Relaxed structures from a DFT study of these cases:
- a 2-atom W cluster on Ta(110)
- a single W adatom on Ta(110)
- a 3-atom W cluster on Ta(110)
- a 4-atom W cluster on Ta(110)
- a 5-atom W cluster on Ta(110)
- a 6-atom W cluster on Ta(110)

They can include metastable forms and reference structures, such as a clean host or a free molecule. Learned potentials proposed many of the starting structures, and made any amorphous part.

A slab (Ta96W5), relaxed in r2SCAN+rVV10 with the first 48 atoms held:
101
Lattice="11.4114 -8.0691 0 7.6076 10.7588 0 0 0 25.5" pbc="T T F"
Ta 7.608 -5.379 2
Ta 10.46 -5.379 2
Ta 3.804 -2.69 2
Ta 6.657 -2.69 2
Ta 9.51 -2.69 2
Ta 12.362 -2.69 2
Ta 0 0 2
Ta 2.853 0 2
Ta 5.706 0 2
Ta 8.559 0 2
Ta 11.411 0 2
Ta 14.264 0 2
Ta 1.902 2.69 2
Ta 4.755 2.69 2
Ta 7.608 2.69 2
Ta 10.46 2.69 2
Ta 13.313 2.69 2
Ta 16.166 2.69 2
Ta 3.804 5.379 2
Ta 6.657 5.379 2
Ta 9.51 5.379 2
Ta 12.362 5.379 2
Ta 5.706 8.069 2
Ta 8.559 8.069 2
Ta 9.51 -6.724 4.329
Ta 5.706 -4.035 4.329
Ta 8.559 -4.035 4.329
Ta 11.411 -4.035 4.329
Ta 1.902 -1.345 4.329
Ta 4.755 -1.345 4.329
Ta 7.608 -1.345 4.329
Ta 10.46 -1.345 4.329
Ta 13.313 -1.345 4.329
Ta 0.951 1.345 4.329
Ta 3.804 1.345 4.329
Ta 6.657 1.345 4.329
Ta 9.51 1.345 4.329
Ta 12.362 1.345 4.329
Ta 15.215 1.345 4.329
Ta 2.853 4.035 4.329
Ta 5.706 4.035 4.329
Ta 8.559 4.035 4.329
Ta 11.411 4.035 4.329
Ta 14.264 4.035 4.329
Ta 4.755 6.724 4.329
Ta 7.608 6.724 4.329
Ta 10.46 6.724 4.329
Ta 6.657 9.414 4.329
Ta 11.405 -8.058 6.642
Ta 7.621 -5.382 6.642
Ta 5.723 0.024 6.583
Ta 8.573 -0.01 6.632
Ta 17.104 0.002 6.642
Ta 4.74 2.7 6.632
Ta 7.591 2.666 6.583
Ta 13.32 2.678 6.642
Ta 16.166 2.69 6.623
Ta 9.543 5.426 6.585
Ta 12.384 5.364 6.635
Ta 11.379 8.023 6.585
Ta 8.537 8.085 6.635
Ta 10.469 -5.368 6.663
Ta 13.311 -5.371 6.677
Ta 6.672 -2.707 6.653
Ta 9.518 -2.69 6.677
Ta 12.362 -2.69 6.696
Ta 15.207 -2.69 6.677
Ta 2.832 0.009 6.653
Ta 11.414 -0.008 6.677
Ta 14.256 -0.012 6.663
Ta 10.482 2.681 6.653
Ta 6.641 5.397 6.653
Ta 4.691 -1.435 8.693
Ta 8.622 4.125 8.693
Ta 12.307 -6.705 8.924
Ta 8.596 -4.081 8.924
Ta 16.129 -1.299 8.924
Ta 12.418 1.325 8.924
Ta 18.063 1.349 8.894
Ta 15.226 1.36 8.878
Ta 11.482 4.018 8.916
Ta 14.27 4.031 8.894
Ta 17.107 4.019 8.878
Ta 10.46 6.724 8.889
Ta 13.352 6.663 8.916
Ta 7.569 6.785 8.916
Ta 9.439 9.43 8.916
Ta 11.414 -4.031 8.955
Ta 7.594 -1.403 8.977
Ta 10.449 -1.336 8.991
Ta 13.311 -1.349 8.955
Ta 3.754 1.312 8.977
Ta 6.657 1.345 9.001
Ta 9.56 1.378 8.977
Ta 2.865 4.026 8.991
Ta 5.72 4.092 8.977
W 5.506 -0.284 10.77
W 7.809 2.973 10.77
W 8.451 0.076 10.937
W 4.865 2.612 10.938
W 6.658 1.344 12.125

A slab (Ta96W5), relaxed in RPBE with the first 48 atoms held:
101
Lattice="11.5673 -8.1793 0 7.7115 10.9058 0 0 0 25.8483" pbc="T T F"
Ta 7.712 -5.453 2.027
Ta 10.603 -5.452 2.027
Ta 3.856 -2.727 2.027
Ta 6.748 -2.727 2.027
Ta 9.64 -2.727 2.027
Ta 12.531 -2.727 2.027
Ta 0 0 2.027
Ta 2.892 0 2.027
Ta 5.784 0 2.027
Ta 8.676 0 2.027
Ta 11.567 0 2.027
Ta 14.459 0 2.027
Ta 1.928 2.727 2.027
Ta 4.82 2.727 2.027
Ta 7.712 2.727 2.027
Ta 10.603 2.727 2.027
Ta 13.495 2.727 2.027
Ta 16.387 2.727 2.027
Ta 3.856 5.452 2.027
Ta 6.748 5.452 2.027
Ta 9.64 5.452 2.027
Ta 12.531 5.452 2.027
Ta 5.784 8.179 2.027
Ta 8.676 8.179 2.027
Ta 9.64 -6.816 4.388
Ta 5.784 -4.09 4.388
Ta 8.676 -4.09 4.388
Ta 11.567 -4.09 4.388
Ta 1.928 -1.363 4.388
Ta 4.82 -1.363 4.388
Ta 7.712 -1.363 4.388
Ta 10.603 -1.363 4.388
Ta 13.495 -1.363 4.388
Ta 0.964 1.363 4.388
Ta 3.856 1.363 4.388
Ta 6.748 1.363 4.388
Ta 9.64 1.363 4.388
Ta 12.531 1.363 4.388
Ta 15.423 1.363 4.388
Ta 2.892 4.09 4.388
Ta 5.784 4.09 4.388
Ta 8.676 4.09 4.388
Ta 11.567 4.09 4.388
Ta 14.459 4.09 4.388
Ta 4.82 6.816 4.388
Ta 7.712 6.816 4.388
Ta 10.603 6.816 4.388
Ta 6.748 9.542 4.388
Ta 10.602 -5.458 6.742
Ta 7.722 -5.436 6.722
Ta 3.853 -2.719 6.733
Ta 6.739 -2.734 6.731
Ta 9.652 -2.748 6.744
Ta 2.894 0.005 6.728
Ta 5.768 0.002 6.738
Ta 8.662 -0.009 6.676
Ta 11.569 -0.041 6.67
Ta 1.93 2.725 6.737
Ta 7.69 2.737 6.716
Ta 10.598 2.749 6.672
Ta 13.511 2.737 6.669
Ta 19.276 2.726 6.727
Ta 12.53 5.48 6.733
Ta 8.669 8.177 6.74
Ta 12.55 -2.741 6.76
Ta 14.485 -0.015 6.756
Ta 17.348 0.008 6.768
Ta 4.816 2.732 6.764
Ta 16.388 2.72 6.751
Ta 3.862 5.445 6.774
Ta 6.739 5.464 6.766
Ta 9.634 5.477 6.767
Ta 12.506 1.295 8.921
Ta 9.643 1.367 8.912
Ta 12.519 -6.822 8.994
Ta 8.725 -4.116 9.026
Ta 11.604 -4.134 9.022
Ta 5.74 -4.045 9.029
Ta 7.697 -1.386 9.002
Ta 1.942 -1.349 8.986
Ta 4.791 -1.347 9.023
Ta 3.815 1.374 9.019
Ta 2.891 4.057 9.039
Ta 14.487 4.136 9.025
Ta 17.37 4.063 9.027
Ta 7.679 6.845 9.032
Ta 10.566 6.883 9.027
Ta 6.773 9.553 9.014
Ta 10.629 -1.389 9.087
Ta 13.571 -1.433 9.053
Ta 6.768 1.362 9.103
Ta 15.414 1.395 9.118
Ta 5.771 4.105 9.055
Ta 8.658 4.086 9.095
Ta 11.613 4.133 9.065
Ta 4.846 6.824 9.055
W 13.324 2.624 10.875
W 8.82 0.149 11.038
W 11.463 0.223 11.088
W 7.984 2.536 11.145
W 10.579 2.582 11.079

A slab (Ta96W5), relaxed in PBEsol with the first 48 atoms held:
101
Lattice="11.3674 -8.038 0 7.5783 10.7173 0 0 0 25.4016" pbc="T T F"
Ta 7.579 -5.358 1.992
Ta 10.42 -5.358 1.992
Ta 3.789 -2.68 1.992
Ta 6.631 -2.68 1.992
Ta 9.473 -2.68 1.992
Ta 12.314 -2.68 1.992
Ta 0 0 1.992
Ta 2.842 0 1.992
Ta 5.684 0 1.992
Ta 8.526 0 1.992
Ta 11.367 0 1.992
Ta 14.209 0 1.992
Ta 1.895 2.68 1.992
Ta 4.737 2.68 1.992
Ta 7.579 2.68 1.992
Ta 10.42 2.68 1.992
Ta 13.262 2.68 1.992
Ta 16.104 2.68 1.992
Ta 3.789 5.358 1.992
Ta 6.631 5.358 1.992
Ta 9.473 5.358 1.992
Ta 12.314 5.358 1.992
Ta 5.684 8.038 1.992
Ta 8.526 8.038 1.992
Ta 9.473 -6.698 4.312
Ta 5.684 -4.019 4.312
Ta 8.526 -4.019 4.312
Ta 11.367 -4.019 4.312
Ta 1.895 -1.34 4.312
Ta 4.737 -1.34 4.312
Ta 7.579 -1.34 4.312
Ta 10.42 -1.34 4.312
Ta 13.262 -1.34 4.312
Ta 0.947 1.34 4.312
Ta 3.789 1.34 4.312
Ta 6.631 1.34 4.312
Ta 9.473 1.34 4.312
Ta 12.314 1.34 4.312
Ta 15.156 1.34 4.312
Ta 2.842 4.019 4.312
Ta 5.684 4.019 4.312
Ta 8.526 4.019 4.312
Ta 11.367 4.019 4.312
Ta 14.209 4.019 4.312
Ta 4.737 6.698 4.312
Ta 7.579 6.698 4.312
Ta 10.42 6.698 4.312
Ta 6.631 9.378 4.312
Ta 10.419 -5.365 6.621
Ta 7.587 -5.342 6.606
Ta 3.788 -2.671 6.611
Ta 6.626 -2.685 6.614
Ta 9.489 -2.701 6.626
Ta 12.337 -2.695 6.641
Ta -0.002 0 6.609
Ta 2.843 0.006 6.61
Ta 5.667 0.005 6.619
Ta 8.513 -0.008 6.558
Ta 11.374 -0.046 6.551
Ta 14.241 -0.02 6.637
Ta 1.897 2.678 6.617
Ta 4.732 2.688 6.647
Ta 7.551 2.694 6.597
Ta 10.411 2.704 6.553
Ta 13.281 2.689 6.551
Ta 16.107 2.671 6.63
Ta 6.62 5.372 6.648
Ta 9.464 5.383 6.649
Ta 12.309 5.386 6.614
Ta 8.518 8.036 6.62
Ta 17.047 0.008 6.653
Ta 3.797 5.349 6.657
Ta 9.477 1.343 8.745
Ta 12.291 1.273 8.736
Ta 12.303 -6.703 8.846
Ta 1.908 -1.328 8.835
Ta 11.407 -4.066 8.872
Ta 5.641 -3.974 8.881
Ta 8.574 -4.044 8.88
Ta 7.562 -1.366 8.854
Ta 10.446 -1.374 8.926
Ta 13.34 -1.409 8.908
Ta 4.709 -1.322 8.873
Ta 6.646 1.334 8.944
Ta 3.746 1.353 8.871
Ta 2.843 3.987 8.893
Ta 5.673 4.035 8.911
Ta 8.511 4.024 8.935
Ta 17.07 3.99 8.873
Ta 11.411 4.07 8.906
Ta 14.237 4.067 8.875
Ta 4.761 6.701 8.911
Ta 7.545 6.73 8.884
Ta 10.384 6.767 8.877
Ta 6.66 9.388 8.867
Ta 15.155 1.361 8.965
W 13.101 2.545 10.684
W 8.675 0.139 10.841
W 11.295 0.214 10.878
W 7.845 2.496 10.944
W 10.404 2.539 10.882

A slab (Ta96W5), relaxed in RPBE with the first 48 atoms held:
101
Lattice="11.5673 -8.1793 0 7.7115 10.9058 0 0 0 25.8483" pbc="T T F"
Ta 7.712 -5.453 2.027
Ta 10.603 -5.452 2.027
Ta 3.856 -2.727 2.027
Ta 6.748 -2.727 2.027
Ta 9.64 -2.727 2.027
Ta 12.531 -2.727 2.027
Ta 0 0 2.027
Ta 2.892 0 2.027
Ta 5.784 0 2.027
Ta 8.676 0 2.027
Ta 11.567 0 2.027
Ta 14.459 0 2.027
Ta 1.928 2.727 2.027
Ta 4.82 2.727 2.027
Ta 7.712 2.727 2.027
Ta 10.603 2.727 2.027
Ta 13.495 2.727 2.027
Ta 16.387 2.727 2.027
Ta 3.856 5.452 2.027
Ta 6.748 5.452 2.027
Ta 9.64 5.452 2.027
Ta 12.531 5.452 2.027
Ta 5.784 8.179 2.027
Ta 8.676 8.179 2.027
Ta 9.64 -6.816 4.388
Ta 5.784 -4.09 4.388
Ta 8.676 -4.09 4.388
Ta 11.567 -4.09 4.388
Ta 1.928 -1.363 4.388
Ta 4.82 -1.363 4.388
Ta 7.712 -1.363 4.388
Ta 10.603 -1.363 4.388
Ta 13.495 -1.363 4.388
Ta 0.964 1.363 4.388
Ta 3.856 1.363 4.388
Ta 6.748 1.363 4.388
Ta 9.64 1.363 4.388
Ta 12.531 1.363 4.388
Ta 15.423 1.363 4.388
Ta 2.892 4.09 4.388
Ta 5.784 4.09 4.388
Ta 8.676 4.09 4.388
Ta 11.567 4.09 4.388
Ta 14.459 4.09 4.388
Ta 4.82 6.816 4.388
Ta 7.712 6.816 4.388
Ta 10.603 6.816 4.388
Ta 6.748 9.542 4.388
Ta 11.562 -8.167 6.733
Ta 7.725 -5.454 6.733
Ta 6.761 -2.742 6.744
Ta 2.873 0.007 6.744
Ta 5.801 0.025 6.674
Ta 8.686 -0.008 6.728
Ta 17.338 0.001 6.733
Ta 4.809 2.734 6.728
Ta 7.694 2.702 6.674
Ta 10.622 2.719 6.744
Ta 13.501 2.715 6.733
Ta 16.387 2.726 6.715
Ta 12.554 5.436 6.725
Ta 6.734 5.468 6.744
Ta 9.673 5.5 6.672
Ta 11.534 8.132 6.672
Ta 8.652 8.196 6.725
Ta 10.613 -5.44 6.755
Ta 13.497 -5.445 6.77
Ta 9.646 -2.723 6.77
Ta 12.531 -2.726 6.785
Ta 15.417 -2.73 6.77
Ta 11.566 -0.008 6.77
Ta 14.45 -0.013 6.754
Ta 4.751 -1.461 8.816
Ta 8.745 4.187 8.817
Ta 12.482 -6.795 9.03
Ta 8.712 -4.129 9.03
Ta 16.351 -1.324 9.03
Ta 12.581 1.342 9.03
Ta 15.432 1.376 8.986
Ta 18.309 1.368 9
Ta 11.637 4.072 9.021
Ta 14.466 4.085 9.001
Ta 17.342 4.077 8.986
Ta 10.604 6.816 8.989
Ta 13.535 6.756 9.021
Ta 7.672 6.876 9.021
Ta 9.57 9.56 9.021
Ta 11.574 -4.08 9.058
Ta 7.689 -1.412 9.106
Ta 13.489 -1.373 9.058
Ta 10.583 -1.349 9.107
Ta 3.817 1.326 9.107
Ta 6.748 1.363 9.127
Ta 9.678 1.401 9.107
Ta 2.912 4.075 9.107
Ta 5.806 4.139 9.107
W 5.586 -0.28 10.922
W 7.909 3.006 10.922
W 8.56 0.081 11.094
W 4.935 2.645 11.094
W 6.748 1.363 12.31

A slab (Ta96W5), relaxed in PBEsol with the first 48 atoms held:
101
Lattice="11.3674 -8.038 0 7.5783 10.7173 0 0 0 25.4016" pbc="T T F"
Ta 7.579 -5.358 1.992
Ta 10.42 -5.358 1.992
Ta 3.789 -2.68 1.992
Ta 6.631 -2.68 1.992
Ta 9.473 -2.68 1.992
Ta 12.314 -2.68 1.992
Ta 0 0 1.992
Ta 2.842 0 1.992
Ta 5.684 0 1.992
Ta 8.526 0 1.992
Ta 11.367 0 1.992
Ta 14.209 0 1.992
Ta 1.895 2.68 1.992
Ta 4.737 2.68 1.992
Ta 7.579 2.68 1.992
Ta 10.42 2.68 1.992
Ta 13.262 2.68 1.992
Ta 16.104 2.68 1.992
Ta 3.789 5.358 1.992
Ta 6.631 5.358 1.992
Ta 9.473 5.358 1.992
Ta 12.314 5.358 1.992
Ta 5.684 8.038 1.992
Ta 8.526 8.038 1.992
Ta 9.473 -6.698 4.312
Ta 5.684 -4.019 4.312
Ta 8.526 -4.019 4.312
Ta 11.367 -4.019 4.312
Ta 1.895 -1.34 4.312
Ta 4.737 -1.34 4.312
Ta 7.579 -1.34 4.312
Ta 10.42 -1.34 4.312
Ta 13.262 -1.34 4.312
Ta 0.947 1.34 4.312
Ta 3.789 1.34 4.312
Ta 6.631 1.34 4.312
Ta 9.473 1.34 4.312
Ta 12.314 1.34 4.312
Ta 15.156 1.34 4.312
Ta 2.842 4.019 4.312
Ta 5.684 4.019 4.312
Ta 8.526 4.019 4.312
Ta 11.367 4.019 4.312
Ta 14.209 4.019 4.312
Ta 4.737 6.698 4.312
Ta 7.579 6.698 4.312
Ta 10.42 6.698 4.312
Ta 6.631 9.378 4.312
Ta 11.361 -8.026 6.614
Ta 7.592 -5.361 6.614
Ta 10.429 -5.346 6.635
Ta 6.648 -2.697 6.624
Ta 2.82 0.01 6.624
Ta 5.7 0.024 6.558
Ta 8.54 -0.01 6.609
Ta 14.201 -0.012 6.635
Ta 17.037 0.002 6.614
Ta 4.722 2.69 6.609
Ta 7.562 2.656 6.558
Ta 10.442 2.67 6.624
Ta 13.269 2.667 6.614
Ta 16.104 2.679 6.597
Ta 12.337 5.343 6.605
Ta 6.614 5.376 6.624
Ta 9.505 5.405 6.555
Ta 11.335 7.992 6.555
Ta 8.503 8.054 6.605
Ta 13.26 -5.348 6.651
Ta 9.484 -2.678 6.651
Ta 12.315 -2.679 6.672
Ta 15.146 -2.681 6.651
Ta 11.37 -0.011 6.651
Ta 4.669 -1.434 8.661
Ta 8.592 4.114 8.661
Ta 15.165 1.352 8.839
Ta 17.042 4.007 8.839
Ta 10.42 6.699 8.844
Ta 12.262 -6.677 8.884
Ta 8.563 -4.061 8.884
Ta 11.371 -4.014 8.912
Ta 7.563 -1.394 8.939
Ta 13.259 -1.345 8.912
Ta 16.066 -1.297 8.884
Ta 3.743 1.307 8.939
Ta 12.367 1.319 8.884
Ta 17.992 1.344 8.851
Ta 9.519 1.373 8.939
Ta 11.437 4.003 8.872
Ta 14.216 4.015 8.851
Ta 5.699 4.074 8.94
Ta 13.301 6.638 8.872
Ta 7.54 6.758 8.872
Ta 9.404 9.394 8.872
Ta 10.406 -1.33 8.961
Ta 6.631 1.34 8.965
Ta 2.856 4.009 8.961
W 5.485 -0.282 10.73
W 7.778 2.961 10.731
W 8.416 0.077 10.896
W 4.847 2.601 10.897
W 6.631 1.34 12.1

A slab (Ta96W6), relaxed in r2SCAN+rVV10 with the first 48 atoms held:
102
Lattice="11.4114 -8.0691 0 7.6076 10.7588 0 0 0 25.5" pbc="T T F"
Ta 7.608 -5.379 2
Ta 10.46 -5.379 2
Ta 3.804 -2.69 2
Ta 6.657 -2.69 2
Ta 9.51 -2.69 2
Ta 12.362 -2.69 2
Ta 0 0 2
Ta 2.853 0 2
Ta 5.706 0 2
Ta 8.559 0 2
Ta 11.411 0 2
Ta 14.264 0 2
Ta 1.902 2.69 2
Ta 4.755 2.69 2
Ta 7.608 2.69 2
Ta 10.46 2.69 2
Ta 13.313 2.69 2
Ta 16.166 2.69 2
Ta 3.804 5.379 2
Ta 6.657 5.379 2
Ta 9.51 5.379 2
Ta 12.362 5.379 2
Ta 5.706 8.069 2
Ta 8.559 8.069 2
Ta 9.51 -6.724 4.329
Ta 5.706 -4.035 4.329
Ta 8.559 -4.035 4.329
Ta 11.411 -4.035 4.329
Ta 1.902 -1.345 4.329
Ta 4.755 -1.345 4.329
Ta 7.608 -1.345 4.329
Ta 10.46 -1.345 4.329
Ta 13.313 -1.345 4.329
Ta 0.951 1.345 4.329
Ta 3.804 1.345 4.329
Ta 6.657 1.345 4.329
Ta 9.51 1.345 4.329
Ta 12.362 1.345 4.329
Ta 15.215 1.345 4.329
Ta 2.853 4.035 4.329
Ta 5.706 4.035 4.329
Ta 8.559 4.035 4.329
Ta 11.411 4.035 4.329
Ta 14.264 4.035 4.329
Ta 4.755 6.724 4.329
Ta 7.608 6.724 4.329
Ta 10.46 6.724 4.329
Ta 6.657 9.414 4.329
Ta 11.4 -8.038 6.58
Ta 13.303 -5.344 6.641
Ta 3.833 -2.706 6.614
Ta 12.359 -2.679 6.638
Ta 2.866 0.012 6.581
Ta 5.72 -0.003 6.649
Ta 8.559 -0.006 6.635
Ta 11.411 0.007 6.636
Ta 14.25 0.003 6.649
Ta 17.104 -0.012 6.582
Ta 4.764 2.702 6.632
Ta 7.611 2.679 6.638
Ta 16.138 2.706 6.614
Ta 6.667 5.344 6.641
Ta 3.795 5.367 6.632
Ta 8.57 8.038 6.58
Ta 7.59 -5.363 6.688
Ta 10.442 -5.359 6.677
Ta 6.666 -2.697 6.676
Ta 9.504 -2.694 6.651
Ta 10.466 2.695 6.651
Ta 13.304 2.697 6.676
Ta 9.528 5.359 6.678
Ta 12.38 5.363 6.688
Ta 6.676 9.417 8.781
Ta 9.49 9.411 8.781
Ta 12.367 -6.647 8.941
Ta 8.55 -4.003 8.949
Ta 11.381 -3.96 8.926
Ta 14.219 -4.001 8.923
Ta 7.662 -1.354 8.909
Ta 16.134 -1.387 8.878
Ta 10.48 -1.335 8.884
Ta 13.283 -1.331 8.927
Ta 6.687 1.332 8.927
Ta 9.49 1.335 8.884
Ta 3.836 1.387 8.877
Ta 12.308 1.355 8.909
Ta 5.751 4.002 8.923
Ta 8.588 3.96 8.927
Ta 11.419 4.003 8.949
Ta 7.603 6.648 8.941
Ta 5.721 -4.032 8.965
Ta 4.73 -1.324 8.981
Ta 15.24 1.324 8.981
Ta 14.249 4.032 8.964
Ta 17.094 4.023 8.993
Ta 10.484 6.736 8.993
W 2.691 -0.103 10.835
W 5.866 8.174 10.836
W 8.6 8.226 10.922
W 7.567 10.601 10.924
W 3.557 -2.473 10.987
W 16.414 2.474 10.987

A slab (Ta96W6), relaxed in r2SCAN+rVV10 with the first 48 atoms held:
102
Lattice="11.4114 -8.0691 0 7.6076 10.7588 0 0 0 25.5" pbc="T T F"
Ta 7.608 -5.379 2
Ta 10.46 -5.379 2
Ta 3.804 -2.69 2
Ta 6.657 -2.69 2
Ta 9.51 -2.69 2
Ta 12.362 -2.69 2
Ta 0 0 2
Ta 2.853 0 2
Ta 5.706 0 2
Ta 8.559 0 2
Ta 11.411 0 2
Ta 14.264 0 2
Ta 1.902 2.69 2
Ta 4.755 2.69 2
Ta 7.608 2.69 2
Ta 10.46 2.69 2
Ta 13.313 2.69 2
Ta 16.166 2.69 2
Ta 3.804 5.379 2
Ta 6.657 5.379 2
Ta 9.51 5.379 2
Ta 12.362 5.379 2
Ta 5.706 8.069 2
Ta 8.559 8.069 2
Ta 9.51 -6.724 4.329
Ta 5.706 -4.035 4.329
Ta 8.559 -4.035 4.329
Ta 11.411 -4.035 4.329
Ta 1.902 -1.345 4.329
Ta 4.755 -1.345 4.329
Ta 7.608 -1.345 4.329
Ta 10.46 -1.345 4.329
Ta 13.313 -1.345 4.329
Ta 0.951 1.345 4.329
Ta 3.804 1.345 4.329
Ta 6.657 1.345 4.329
Ta 9.51 1.345 4.329
Ta 12.362 1.345 4.329
Ta 15.215 1.345 4.329
Ta 2.853 4.035 4.329
Ta 5.706 4.035 4.329
Ta 8.559 4.035 4.329
Ta 11.411 4.035 4.329
Ta 14.264 4.035 4.329
Ta 4.755 6.724 4.329
Ta 7.608 6.724 4.329
Ta 10.46 6.724 4.329
Ta 6.657 9.414 4.329
Ta 7.633 -5.393 6.638
Ta 10.475 -5.38 6.639
Ta 3.792 -2.657 6.633
Ta 6.627 -2.73 6.589
Ta 9.513 -2.702 6.643
Ta 0 -0.001 6.632
Ta 8.574 0.011 6.592
Ta 11.42 -0.012 6.637
Ta 7.572 2.662 6.61
Ta 10.475 2.663 6.58
Ta 16.171 2.675 6.647
Ta 9.519 5.411 6.572
Ta 12.414 5.418 6.604
Ta 12.367 -2.685 6.676
Ta 15.206 -2.687 6.696
Ta 2.845 0.008 6.651
Ta 5.684 0.017 6.657
Ta 14.27 -0.003 6.682
Ta 1.91 2.7 6.658
Ta 4.748 2.703 6.681
Ta 13.344 2.695 6.662
Ta 6.63 5.386 6.657
Ta 5.701 8.062 6.688
Ta 8.538 8.076 6.653
Ta 7.537 -1.422 8.711
Ta 8.556 4.025 8.748
Ta 11.467 4.168 8.776
Ta 9.525 -6.719 8.885
Ta 8.608 -4.081 8.919
Ta 11.447 -4.077 8.927
Ta 5.751 -4.037 8.92
Ta 14.261 -4.034 8.948
Ta 4.688 -1.281 8.931
Ta 0.949 1.325 8.884
Ta 15.269 1.324 8.943
Ta 3.745 1.368 8.927
Ta 18.071 1.381 8.911
Ta 14.349 4.025 8.927
Ta 10.459 6.788 8.895
Ta 9.473 9.422 8.925
Ta 10.434 -1.406 8.998
Ta 13.285 -1.323 8.992
Ta 16.142 -1.345 8.964
Ta 6.598 1.335 9.024
Ta 9.55 1.337 9.019
Ta 12.429 1.393 8.992
Ta 5.694 4.053 8.997
Ta 7.605 6.724 8.987
W 8.392 -0.23 10.776
W 9.335 5.202 10.775
W 7.979 2.78 10.941
W 10.781 2.999 10.893
W 11.36 0.072 10.956
W 9.585 1.287 12.201

A slab (Ta96W6), relaxed in RPBE with the first 48 atoms held:
102
Lattice="11.5673 -8.1793 0 7.7115 10.9058 0 0 0 25.8483" pbc="T T F"
Ta 7.712 -5.453 2.027
Ta 10.603 -5.452 2.027
Ta 3.856 -2.727 2.027
Ta 6.748 -2.727 2.027
Ta 9.64 -2.727 2.027
Ta 12.531 -2.727 2.027
Ta 0 0 2.027
Ta 2.892 0 2.027
Ta 5.784 0 2.027
Ta 8.676 0 2.027
Ta 11.567 0 2.027
Ta 14.459 0 2.027
Ta 1.928 2.727 2.027
Ta 4.82 2.727 2.027
Ta 7.712 2.727 2.027
Ta 10.603 2.727 2.027
Ta 13.495 2.727 2.027
Ta 16.387 2.727 2.027
Ta 3.856 5.452 2.027
Ta 6.748 5.452 2.027
Ta 9.64 5.452 2.027
Ta 12.531 5.452 2.027
Ta 5.784 8.179 2.027
Ta 8.676 8.179 2.027
Ta 9.64 -6.816 4.388
Ta 5.784 -4.09 4.388
Ta 8.676 -4.09 4.388
Ta 11.567 -4.09 4.388
Ta 1.928 -1.363 4.388
Ta 4.82 -1.363 4.388
Ta 7.712 -1.363 4.388
Ta 10.603 -1.363 4.388
Ta 13.495 -1.363 4.388
Ta 0.964 1.363 4.388
Ta 3.856 1.363 4.388
Ta 6.748 1.363 4.388
Ta 9.64 1.363 4.388
Ta 12.531 1.363 4.388
Ta 15.423 1.363 4.388
Ta 2.892 4.09 4.388
Ta 5.784 4.09 4.388
Ta 8.676 4.09 4.388
Ta 11.567 4.09 4.388
Ta 14.459 4.09 4.388
Ta 4.82 6.816 4.388
Ta 7.712 6.816 4.388
Ta 10.603 6.816 4.388
Ta 6.748 9.542 4.388
Ta 11.561 -8.15 6.673
Ta 13.486 -5.42 6.733
Ta 3.878 -2.74 6.712
Ta 9.634 -2.732 6.744
Ta 12.528 -2.718 6.729
Ta 2.906 0.012 6.674
Ta 5.796 -0.002 6.741
Ta 8.675 -0.007 6.728
Ta 11.568 0.007 6.728
Ta 14.446 0.002 6.741
Ta 17.337 -0.012 6.674
Ta 4.829 2.738 6.725
Ta 7.715 2.718 6.729
Ta 10.609 2.732 6.744
Ta 16.365 2.74 6.712
Ta 3.847 5.442 6.725
Ta 6.757 5.42 6.733
Ta 8.682 8.15 6.673
Ta 7.696 -5.44 6.782
Ta 10.588 -5.435 6.768
Ta 6.754 -2.734 6.77
Ta 13.489 2.734 6.77
Ta 9.654 5.435 6.768
Ta 12.547 5.44 6.782
Ta 6.768 9.544 8.914
Ta 9.619 9.541 8.914
Ta 14.417 -4.06 9.026
Ta 11.539 -4.023 9.027
Ta 7.758 -1.376 9.017
Ta 10.618 -1.354 8.993
Ta 16.358 -1.397 9.006
Ta 13.464 -1.35 9.026
Ta 6.778 1.35 9.027
Ta 3.885 1.397 9.006
Ta 9.624 1.354 8.993
Ta 12.485 1.376 9.017
Ta 8.704 4.023 9.027
Ta 5.827 4.06 9.026
Ta 12.543 -6.75 9.067
Ta 5.793 -4.09 9.075
Ta 8.663 -4.068 9.052
Ta 4.788 -1.344 9.109
Ta 15.455 1.343 9.109
Ta 11.58 4.068 9.052
Ta 14.451 4.089 9.075
Ta 17.336 4.067 9.117
Ta 7.701 6.75 9.068
Ta 10.618 6.839 9.117
W 2.737 -0.114 11
W 5.94 8.292 11
W 3.59 -2.506 11.149
W 16.653 2.505 11.149
W 8.705 8.345 11.081
W 7.682 10.741 11.08
